Relaxed structures: I41/a SrWO4(001) on P4/nmm SnO(001)

1 cell of SrWO4(001) on 2 of SnO(001), with [010] along [110]; the film is strained by −0.7% and −0.7% in the plane and +0.2% along its normal. The learned potential PET-MAD placed the film on the substrate, for up to three pairs of terminations. DFT then relaxed up to 6 Å on each side of the interface, with the rest of the substrate held and the rest of the film rigid, and the same atoms of each slab alone.

The interface (48 O, 20 Sn, 7 Sr and 7 W atoms), relaxed in r2SCAN+rVV10:
82
Lattice="3.7972 3.7972 0 -3.7972 3.7972 0 0 0 57.6" pbc="T T F"
Sn -0.005 1.901 6.965
Sn -0.005 5.698 6.965
O 1.893 1.902 8.127
O -0.006 3.801 8.127
O 3.792 3.801 8.127
O 1.893 5.699 8.127
Sn -1.903 3.8 9.279
Sn 1.894 3.801 9.279
Sn 0 1.899 11.87
Sn 0 5.696 11.87
O 0 0 13.022
O -1.899 1.899 13.022
O 1.899 1.899 13.022
O 0 3.797 13.022
Sn -1.899 3.797 14.174
Sn 1.899 3.797 14.174
Sn 0 1.899 16.641
Sn 0 5.696 16.641
O 0 0 17.793
O -1.899 1.899 17.793
O 1.899 1.899 17.793
O 0 3.797 17.793
Sn -1.899 3.797 18.944
Sn 1.899 3.797 18.944
Sn 0 1.899 21.412
Sn 0 5.696 21.412
O 0 0 22.563
O -1.899 1.899 22.563
O 1.899 1.899 22.563
O 0 3.797 22.563
Sn -1.899 3.797 23.715
Sn 1.899 3.797 23.715
Sn 0.031 1.909 26.29
Sn -0.03 5.685 26.289
O -1.899 1.899 27.318
O -3.797 3.797 27.4
O 0 3.798 27.485
O -1.898 5.696 27.561
Sn -1.915 3.751 28.588
Sn 1.916 3.844 28.588
O 0.475 2.113 30.851
O -0.473 5.48 30.851
Sr -1.898 1.898 31.794
W -1.898 5.695 31.88
O 2.181 3.413 32.816
O -2.179 4.181 32.816
O -0.31 2.327 33.763
O 0.312 5.266 33.762
W 0.001 3.797 34.736
Sr -3.797 3.797 34.766
O 1.44 3.472 35.739
O -1.439 4.123 35.738
O -0.446 1.589 36.732
O 0.447 6.005 36.733
Sr -1.898 5.694 37.725
W 1.899 5.694 37.727
O -1.588 3.351 38.719
O 1.595 4.239 38.721
O 0.312 1.452 39.699
O -0.303 6.137 39.697
Sr 0 3.796 40.694
W 0.001 7.592 40.691
O -2.344 3.487 41.687
O 2.345 4.106 41.684
O 0.447 2.208 42.667
O -0.446 5.386 42.667
Sr -1.898 1.897 43.659
W -1.898 5.694 43.662
O 2.209 3.351 44.654
O -2.203 4.239 44.656
O -0.331 2.35 45.654
O 0.338 5.241 45.655
Sr 0 0 46.645
W 0.001 3.796 46.644
O 1.461 3.474 47.619
O -1.461 4.12 47.618
O -0.375 1.592 48.624
O 0.377 6.005 48.622
W 1.898 5.695 49.545
Sr 1.899 1.899 49.593
O -1.66 3.329 50.549
O 1.656 4.262 50.546

The strained slab of I41/a SrWO4(001) alone (28 O, 7 Sr and 7 W atoms), relaxed in r2SCAN+rVV10:
42
Lattice="3.7972 3.7972 0 -3.7972 3.7972 0 0 0 33.6" pbc="T T F"
O 0.474 2.138 6.961
O -0.483 5.464 6.96
Sr 1.894 5.694 7.907
W 1.894 1.899 7.979
O 2.19 3.426 8.903
O -2.2 4.166 8.897
O -0.314 2.328 9.864
O 0.308 5.264 9.863
W -0.001 3.796 10.84
Sr 3.796 3.796 10.863
O 1.439 3.469 11.84
O -1.442 4.125 11.838
O -0.447 1.589 12.839
O 0.446 6.005 12.839
Sr -1.899 5.694 13.832
W 1.898 5.694 13.834
O -1.589 3.351 14.826
O 1.594 4.238 14.828
O 0.311 1.452 15.806
O -0.304 6.137 15.803
Sr -0.001 3.796 16.8
W 0 7.592 16.798
O -2.345 3.487 17.794
O 2.343 4.106 17.791
O 0.445 2.208 18.774
O -0.447 5.386 18.773
W -1.899 5.694 19.769
Sr 1.898 5.694 19.766
O 2.208 3.351 20.761
O -2.204 4.238 20.762
O -0.332 2.35 21.76
O 0.337 5.241 21.762
W 0 3.795 22.75
Sr 3.796 3.797 22.752
O 1.46 3.474 23.725
O -1.462 4.12 23.725
O -0.376 1.592 24.731
O 0.376 6.005 24.728
Sr 1.898 1.899 25.699
W 1.897 5.695 25.652
O -1.662 3.329 26.655
O 1.655 4.262 26.653
